Relaxed structures: C2/m Ga2O3(100) on C2/c CaGa4O7(100)

3 cells of Ga2O3(100) on 1 of CaGa4O7(100), with [001] along [001]; the film is strained by +0.0% and −3.2% in the plane and +2.1% along its normal. The learned potential PET-MAD placed the film on the substrate, for up to three pairs of terminations. DFT then relaxed up to 6 Å on each side of the interface, with the rest of the substrate held and the rest of the film rigid, and the same atoms of each slab alone.

The strained slab of C2/m Ga2O3(100) alone (48 Ga and 72 O atoms), relaxed in r2SCAN+rVV10:
120
Lattice="5.6186 0 0 0 9.1174 0 0 0 35.84" pbc="T T F"
O 1.689 1.048 6.775
O 4.156 1.048 6.755
O 1.689 4.087 6.775
O 4.156 4.087 6.755
O 1.689 7.126 6.775
O 4.156 7.126 6.755
Ga 2.925 2.568 7.011
Ga 2.925 5.607 7.011
Ga 2.925 8.646 7.011
Ga 0.108 1.047 7.723
Ga 0.108 4.086 7.723
Ga 0.108 7.125 7.723
O 0.096 2.567 8.786
O 0.095 5.606 8.786
O 0.095 8.645 8.786
O 2.947 2.568 8.909
O 2.947 5.607 8.909
O 2.947 8.646 8.909
Ga 2.918 1.049 9.922
Ga 2.918 4.088 9.922
Ga 2.918 7.127 9.922
O 1.366 1.048 10.846
Ga 0.194 2.567 10.754
O 1.366 4.087 10.846
Ga 0.194 5.606 10.754
O 1.366 7.127 10.846
Ga 0.194 8.646 10.754
O 4.449 1.047 10.939
O 4.449 4.086 10.939
O 4.449 7.125 10.939
O 5.588 2.578 12.774
O 5.588 5.617 12.774
O 5.588 8.656 12.774
Ga 4.205 1.03 12.936
O 3.025 2.549 12.884
Ga 4.205 4.069 12.936
O 3.025 5.588 12.884
Ga 4.205 7.109 12.936
O 3.025 8.627 12.884
Ga 1.48 2.567 13.845
Ga 1.48 5.606 13.845
Ga 1.48 8.645 13.845
O 1.455 1.048 14.886
O 4.356 1.039 14.885
O 1.455 4.087 14.886
O 4.356 4.078 14.885
O 1.455 7.126 14.886
O 4.356 7.118 14.885
Ga 4.333 2.56 15.925
Ga 4.333 5.599 15.925
Ga 4.333 8.638 15.925
Ga 1.606 1.056 16.836
Ga 1.606 4.096 16.836
Ga 1.606 7.135 16.836
O 2.788 2.577 16.884
O 2.788 5.617 16.884
O 2.788 8.656 16.884
O 0.222 2.55 16.999
O 0.222 5.589 16.999
O 0.222 8.628 16.999
O 1.379 1.058 18.842
O 1.379 4.097 18.842
O 1.379 7.136 18.842
O 4.435 1.03 18.952
Ga 5.615 2.55 19.005
O 4.435 4.069 18.952
Ga 5.615 5.589 19.005
O 4.435 7.108 18.952
Ga 5.615 8.628 19.005
Ga 2.891 1.047 19.914
Ga 2.891 4.086 19.914
Ga 2.891 7.125 19.914
O 0.148 2.559 20.953
O 2.865 2.567 20.955
O 0.148 5.598 20.953
O 2.865 5.606 20.955
O 0.148 8.637 20.953
O 2.865 8.646 20.955
Ga 0.124 1.04 21.993
Ga 0.124 4.079 21.993
Ga 0.124 7.118 21.993
Ga 3.017 2.576 22.904
Ga 3.017 5.615 22.904
Ga 3.017 8.654 22.904
O 4.199 1.058 22.952
O 4.199 4.097 22.952
O 4.199 7.136 22.952
O 1.633 1.03 23.068
O 1.633 4.069 23.068
O 1.633 7.109 23.068
O 2.774 2.56 24.897
O 2.774 5.599 24.897
O 2.774 8.638 24.897
O 0.239 2.557 24.986
O 0.239 5.596 24.986
O 0.239 8.635 24.986
Ga 1.409 1.038 25.094
Ga 1.409 4.077 25.094
Ga 1.409 7.117 25.094
Ga 4.304 2.558 25.909
Ga 4.304 5.597 25.909
Ga 4.304 8.636 25.909
O 4.274 1.038 26.925
O 4.274 4.077 26.925
O 4.274 7.116 26.925
O 1.509 1.038 27.061
O 1.509 4.077 27.061
O 1.509 7.116 27.061
Ga 1.498 2.557 28.128
Ga 1.498 5.596 28.128
Ga 1.498 8.636 28.128
Ga 4.3 1.039 28.824
Ga 4.3 4.078 28.824
Ga 4.3 7.117 28.824
O 3.07 2.557 29.093
O 5.535 2.559 29.074
O 3.07 5.597 29.093
O 5.535 5.598 29.074
O 3.07 8.636 29.093
O 5.535 8.637 29.074

The interface (6 Ca, 72 Ga and 114 O atoms), relaxed in r2SCAN+rVV10:
192
Lattice="5.6186 0 0 0 9.1174 0 0 0 56" pbc="T T F"
O 0.359 2.425 7.137
O 3.305 3.755 7.366
O 0.503 5.357 7.439
O 3.194 6.719 7.37
Ga 5.05 3.954 7.648
Ga 5.423 0.906 7.672
Ga 2.259 5.162 7.681
Ga 2.644 8.156 8.126
O 3.706 0.561 8.212
O 0.818 8.608 8.193
O 4.979 3.868 9.662
O 2.172 5.159 9.672
Ga 0.611 8.246 10.046
Ga 3.534 0.886 10.071
O 2.492 8.408 10.244
Ga 3.33 4.003 10.494
Ga 0.511 5.066 10.466
O 5.244 0.56 10.643
O 2.678 2.291 10.733
O 5.484 6.773 10.711
Ca 0.849 1.873 12.073
O 0.849 4.217 12.073
O 3.658 4.9 12.073
Ca 3.658 7.244 12.073
O 2.116 0.599 13.515
O 4.699 2.282 13.513
O 1.89 6.835 13.513
O 4.925 8.518 13.515
Ga 4.106 3.985 13.602
Ga 1.296 5.132 13.602
Ga 3.844 0.783 14.1
Ga 1.034 8.334 14.1
O 2.455 3.979 14.509
O 5.265 5.138 14.509
O 3.735 0.579 15.967
O 0.925 8.538 15.967
Ga 2.346 3.775 16.375
Ga 5.156 5.342 16.375
Ga 2.084 0.574 16.873
Ga 4.893 8.544 16.873
O 1.491 2.276 16.962
O 4.074 3.959 16.96
O 1.265 5.158 16.96
O 4.3 6.841 16.962
O 5.341 0.341 18.402
Ca 5.341 2.686 18.402
Ca 2.531 6.432 18.402
O 2.531 8.776 18.402
O 0.708 6.849 19.742
O 3.539 2.267 19.825
Ga 2.92 0.585 19.924
O 1.002 3.951 19.865
O 3.805 5.155 19.877
Ga 0.098 8.524 19.923
Ga 5.548 5.35 20.423
Ga 2.729 3.773 20.465
O 1.291 0.491 20.861
O 4.084 8.585 20.869
O 2.714 3.849 22.336
O 5.603 5.361 22.275
Ga 1.084 0.716 22.7
Ga 3.857 8.393 22.718
O 0.255 2.252 23.154
O 2.796 0.645 23.346
Ga 0.852 3.956 23.296
Ga 3.672 5.183 23.339
O 3.007 6.877 23.267
O 5.582 8.514 23.326
Ca 0.805 6.628 24.127
Ca 3.878 2.451 24.178
O 4.952 4.497 24.471
O 2.124 4.594 24.571
O 0.92 2.946 26.538
O 3.435 2.884 26.48
Ga 2.141 4.549 26.463
O 0.882 6.23 26.473
O 0.932 9.093 26.528
O 3.426 0.003 26.555
O 3.388 6.134 26.569
Ga 2.126 1.473 26.844
Ga 2.217 7.626 26.864
Ga 4.979 3.02 27.5
Ga 4.965 6.08 27.491
Ga 4.994 9.105 27.53
O 2.137 4.549 28.515
O 4.986 4.551 28.523
O 4.998 1.508 28.577
O 4.984 7.589 28.578
O 2.152 1.492 28.714
O 2.135 7.61 28.726
Ga 2.157 3.079 29.619
Ga 2.165 6.017 29.622
Ga 2.173 9.113 29.76
Ga 4.884 1.524 30.527
Ga 4.895 4.55 30.511
Ga 4.885 7.577 30.527
O 3.705 3.049 30.575
O 3.707 6.052 30.582
O 0.644 3.045 30.685
O 0.646 6.05 30.683
O 0.626 9.109 30.724
O 3.731 9.11 30.652
O 5.119 1.522 32.534
O 5.119 4.561 32.534
O 5.119 7.6 32.534
O 2.063 1.494 32.645
O 2.063 4.533 32.645
O 2.063 7.572 32.645
Ga 0.883 3.014 32.697
Ga 0.883 6.053 32.697
Ga 0.883 9.092 32.697
Ga 3.607 1.511 33.606
Ga 3.607 4.55 33.606
Ga 3.607 7.59 33.606
O 0.732 3.023 34.646
O 3.633 3.031 34.647
O 0.732 6.062 34.646
O 3.633 6.07 34.647
O 0.732 9.101 34.646
O 3.633 9.11 34.647
Ga 0.755 1.504 35.685
Ga 0.755 4.543 35.685
Ga 0.755 7.582 35.685
Ga 3.481 0.001 36.596
O 2.299 1.522 36.644
Ga 3.481 3.04 36.596
O 2.299 4.561 36.644
Ga 3.481 6.079 36.596
O 2.299 7.6 36.644
O 4.866 1.494 36.76
O 4.866 4.534 36.76
O 4.866 7.573 36.76
O 3.709 0.003 38.602
O 3.709 3.042 38.602
O 3.709 6.081 38.602
O 0.653 3.013 38.713
O 0.653 6.052 38.713
O 0.653 9.091 38.713
Ga 5.091 1.494 38.765
Ga 5.091 4.534 38.765
Ga 5.091 7.573 38.765
Ga 2.197 3.031 39.674
Ga 2.197 6.07 39.674
Ga 2.197 9.109 39.674
O 2.222 1.512 40.715
O 4.94 1.503 40.714
O 4.94 4.542 40.714
O 2.222 4.551 40.715
O 2.222 7.59 40.715
O 4.94 7.582 40.714
Ga 4.963 3.024 41.753
Ga 4.963 6.063 41.753
Ga 4.963 9.102 41.753
O 0.889 0.002 42.712
Ga 2.071 1.521 42.664
O 0.889 3.041 42.712
Ga 2.071 4.56 42.664
O 0.889 6.08 42.712
Ga 2.071 7.599 42.664
O 3.455 3.014 42.828
O 3.455 6.053 42.828
O 3.455 9.092 42.828
O 2.314 1.504 44.658
O 4.849 1.502 44.747
O 2.314 4.543 44.658
O 4.849 4.541 44.747
O 2.314 7.582 44.658
O 4.849 7.58 44.747
Ga 3.678 3.022 44.854
Ga 3.678 6.061 44.854
Ga 3.678 9.1 44.854
Ga 0.784 1.502 45.67
Ga 0.784 4.541 45.67
Ga 0.784 7.58 45.67
O 0.813 3.022 46.685
O 0.813 6.061 46.685
O 0.813 9.1 46.685
O 3.579 3.021 46.822
O 3.579 6.06 46.822
O 3.579 9.099 46.822
Ga 3.59 1.502 47.888
Ga 3.59 4.541 47.888
Ga 3.59 7.58 47.888
Ga 0.788 3.023 48.584
Ga 0.788 6.062 48.584
Ga 0.788 9.101 48.584
O 5.172 1.503 48.835
O 5.172 4.543 48.835
O 5.172 7.582 48.835
O 2.017 1.502 48.853
O 2.017 4.541 48.853
O 2.017 7.58 48.853

The interface (6 Ca, 72 Ga and 114 O atoms), relaxed in r2SCAN+rVV10:
192
Lattice="5.6186 0 0 0 9.1174 0 0 0 56" pbc="T T F"
O 3.835 8.903 6.823
Ca 4.753 6.83 7.381
O 3.678 4.707 7.555
O 0.182 2.348 7.706
Ga 4.892 0.861 7.91
O 0.648 5.308 7.874
Ga 2.456 8.761 8.12
Ga 5.137 3.899 8.293
Ga 2.317 5.393 8.515
O 0.604 8.671 8.582
O 2.942 7.108 8.667
O 3.365 1.004 9.033
O 4.898 3.959 10.209
O 2.071 4.842 10.267
Ga 0.663 8.317 10.561
Ga 3.474 0.793 10.856
O 5.458 6.786 11.109
Ga 3.323 3.913 11.223
Ga 0.449 5.078 11.153
O 5.229 0.526 11.271
O 2.338 8.521 11.274
O 2.788 2.259 11.643
Ca 0.849 1.873 12.723
O 0.849 4.217 12.723
O 3.658 4.9 12.723
Ca 3.658 7.244 12.723
O 2.116 0.599 14.165
O 4.699 2.282 14.163
O 1.89 6.835 14.163
O 4.925 8.518 14.165
Ga 4.106 3.985 14.252
Ga 1.296 5.132 14.252
Ga 3.844 0.783 14.75
Ga 1.034 8.334 14.75
O 2.455 3.979 15.158
O 5.265 5.138 15.158
O 3.735 0.579 16.616
O 0.925 8.538 16.616
Ga 2.346 3.775 17.025
Ga 5.156 5.342 17.025
Ga 2.084 0.574 17.523
Ga 4.893 8.544 17.523
O 1.491 2.276 17.612
O 4.074 3.959 17.61
O 1.265 5.158 17.61
O 4.3 6.841 17.612
O 5.341 0.341 19.052
Ca 5.341 2.686 19.052
Ca 2.531 6.432 19.052
O 2.531 8.776 19.052
O 3.422 2.289 20.165
O 0.973 4.022 20.509
O 3.862 5.147 20.527
Ga 2.851 0.636 20.555
O 0.728 6.894 20.633
Ga 0.105 8.602 20.629
Ga 2.724 3.753 20.935
Ga 5.553 5.363 21.196
O 4.089 8.792 21.493
O 1.28 0.599 21.573
O 2.817 3.575 22.768
O 3.167 6.547 23.092
O 0.001 5.002 23.204
Ga 3.816 8.248 23.248
Ga 1.015 0.628 23.494
Ga 3.775 4.942 23.614
O 5.497 8.348 23.836
Ga 1.3 3.672 23.895
O 0.375 2.199 24.055
O 2.486 8.957 24.236
Ca 1.315 6.829 24.436
O 2.432 4.76 24.948
O 1.316 6.524 26.76
O 3.848 6.463 26.791
O 1.384 0.348 26.863
O 3.875 0.361 26.898
O 1.344 3.324 26.863
O 3.869 3.338 26.859
Ga 2.611 4.857 26.898
Ga 2.619 1.851 27.093
Ga 2.653 8.003 27.112
Ga 5.448 0.358 27.837
Ga 5.416 3.365 27.842
Ga 5.399 6.446 27.817
O 5.434 4.921 28.848
O 5.444 1.86 28.909
O 2.574 4.919 28.873
O 5.432 7.946 28.884
O 2.59 1.859 28.992
O 2.583 7.945 28.991
Ga 2.603 3.417 29.941
Ga 2.612 0.348 30.017
Ga 2.606 6.396 29.96
Ga 5.325 1.873 30.846
Ga 5.337 4.908 30.83
Ga 5.329 7.941 30.841
O 4.161 0.344 30.944
O 4.15 3.403 30.893
O 4.154 6.416 30.904
O 1.078 0.345 31.022
O 1.087 3.404 31
O 1.085 6.419 31.004
O 5.566 1.858 32.846
O 5.566 4.897 32.846
O 5.566 7.936 32.846
Ga 1.331 0.366 33.009
O 2.51 1.887 32.956
Ga 1.331 3.405 33.009
O 2.51 4.926 32.956
Ga 1.331 6.445 33.009
O 2.51 7.965 32.956
Ga 4.055 1.869 33.918
Ga 4.055 4.908 33.918
Ga 4.055 7.947 33.918
O 4.08 0.349 34.959
O 1.179 0.357 34.958
O 1.179 3.397 34.958
O 4.08 3.388 34.959
O 1.179 6.436 34.958
O 4.08 6.427 34.959
Ga 1.203 1.876 35.997
Ga 1.203 4.915 35.997
Ga 1.203 7.955 35.997
Ga 3.929 0.34 36.908
Ga 3.929 3.379 36.908
Ga 3.929 6.418 36.908
O 2.747 1.859 36.956
O 2.747 4.898 36.956
O 2.747 7.937 36.956
O 5.313 1.886 37.072
O 5.313 4.925 37.072
O 5.313 7.964 37.072
O 4.156 0.339 38.914
O 4.156 3.378 38.914
O 4.156 6.417 38.914
O 1.1 0.367 39.025
O 1.1 3.406 39.025
O 1.1 6.445 39.025
Ga 5.539 1.886 39.077
Ga 5.539 4.925 39.077
Ga 5.539 7.964 39.077
Ga 2.645 0.349 39.986
Ga 2.645 3.389 39.986
Ga 2.645 6.428 39.986
O 2.67 1.869 41.027
O 5.387 1.877 41.026
O 2.67 4.908 41.027
O 5.387 4.916 41.026
O 2.67 7.947 41.027
O 5.387 7.955 41.026
Ga 5.411 0.357 42.065
Ga 5.411 3.396 42.065
Ga 5.411 6.435 42.065
O 1.337 0.339 43.024
Ga 2.519 1.86 42.976
O 1.337 3.378 43.024
Ga 2.519 4.899 42.976
O 1.337 6.417 43.024
Ga 2.519 7.938 42.976
O 3.903 0.366 43.14
O 3.903 3.405 43.14
O 3.903 6.445 43.14
O 2.761 1.876 44.97
O 2.761 4.915 44.97
O 2.761 7.955 44.97
O 5.296 1.879 45.059
O 5.296 4.918 45.059
O 5.296 7.957 45.059
Ga 4.126 0.358 45.166
Ga 4.126 3.397 45.166
Ga 4.126 6.437 45.166
Ga 1.231 1.878 45.982
Ga 1.231 4.917 45.982
Ga 1.231 7.956 45.982
O 1.261 0.359 46.997
O 1.261 3.398 46.997
O 1.261 6.437 46.997
O 4.027 0.359 47.134
O 4.027 3.398 47.134
O 4.027 6.437 47.134
Ga 4.037 1.879 48.2
Ga 4.037 4.918 48.2
Ga 4.037 7.957 48.2
Ga 1.236 0.358 48.896
Ga 1.236 3.397 48.896
Ga 1.236 6.436 48.896
O 0.001 1.877 49.147
O 0.001 4.916 49.147
O 0.001 7.955 49.147
O 2.465 1.878 49.165
O 2.465 4.918 49.165
O 2.465 7.957 49.165
